Relaxed structures: InAs0.75P0.25/In0.25Al0.75As on InP(001)

Each layer is strained to the substrate's lattice, and an alloy is one quasirandom cell.

A superlattice of the two layers (Al17As42In31P6), relaxed in r2SCAN:
96
Lattice="8.3226 0 0 0 8.3226 0 0 0 35.5292" pbc="T T T"
In 4.189 0.004 0.782
In 8.253 4.172 0.836
In 8.295 8.315 0.785
In 4.229 4.159 0.864
As 2.076 4.172 2.344
As 2.085 8.312 2.329
P 6.245 4.174 2.397
As 6.238 8.313 2.38
In 2.079 2.079 3.902
In 6.244 2.12 3.875
In 2.124 6.244 3.943
In 6.206 6.206 3.917
As 4.175 2.085 5.455
As 8.309 2.085 5.458
P 4.178 6.236 5.455
As 8.313 6.239 5.455
In 4.201 4.201 6.986
In 8.285 4.163 7.027
In 4.206 8.281 6.977
In 8.279 8.322 7.019
As 2.091 4.167 8.527
P 6.233 4.167 8.524
As 2.09 8.318 8.524
P 6.233 8.317 8.52
In 6.238 2.078 9.997
In 6.244 6.245 10.004
In 2.083 2.084 10.09
In 2.078 6.239 10.098
As 4.188 2.081 11.613
As 8.295 2.088 11.627
As 4.189 6.243 11.611
As 8.295 6.236 11.625
In 4.167 0 13.177
In 4.206 4.162 13.176
In 8.276 4.169 13.219
In 8.318 8.316 13.193
As 2.105 4.174 14.721
P 6.216 4.174 14.713
As 2.091 8.311 14.766
As 6.234 8.312 14.758
In 6.216 2.142 16.228
In 2.109 2.101 16.301
In 2.152 6.222 16.345
In 6.177 6.182 16.27
As 8.293 2.192 17.793
As 8.294 6.129 17.792
As 4.196 2.087 17.891
P 4.199 6.233 17.896
In 8.266 -0.001 19.217
Al 4.197 4.201 19.2
Al 8.283 4.163 19.233
Al 4.21 8.28 19.188
As 2.086 4.167 20.481
As 2.185 8.316 20.547
As 6.129 0 20.742
As 6.229 4.16 20.659
In 2.104 2.097 22.073
Al 6.215 2.095 22.084
In 2.096 6.224 22.083
Al 6.224 6.227 22.06
As 8.226 2.079 23.532
As 4.277 6.232 23.544
As 8.208 6.243 23.513
As 4.257 2.087 23.578
Al 4.203 4.175 24.888
Al 8.273 4.174 24.874
Al 4.207 8.305 24.894
Al 8.276 8.309 24.88
As 2.084 4.258 26.151
As 2.078 8.225 26.176
As 6.245 0 26.311
As 6.23 4.16 26.287
In 2.102 2.093 27.644
Al 6.228 2.094 27.65
Al 2.097 6.227 27.632
Al 6.23 6.228 27.646
As 8.315 6.146 28.96
As 4.176 6.244 29.043
As 4.276 2.077 29.135
As 8.216 2.175 29.053
Al 4.209 4.179 30.446
Al 8.272 4.183 30.445
Al 4.212 8.304 30.46
In 8.268 8.298 30.463
As 2.079 4.163 31.69
As 2.18 0 31.807
As 6.24 4.182 31.903
As 6.137 8.308 32.005
In 2.092 2.119 33.315
Al 6.227 2.105 33.312
In 2.098 6.206 33.316
Al 6.223 6.222 33.335
As 8.225 6.228 34.746
As 4.265 2.115 34.775
As 8.218 2.098 34.754
As 4.26 6.209 34.787
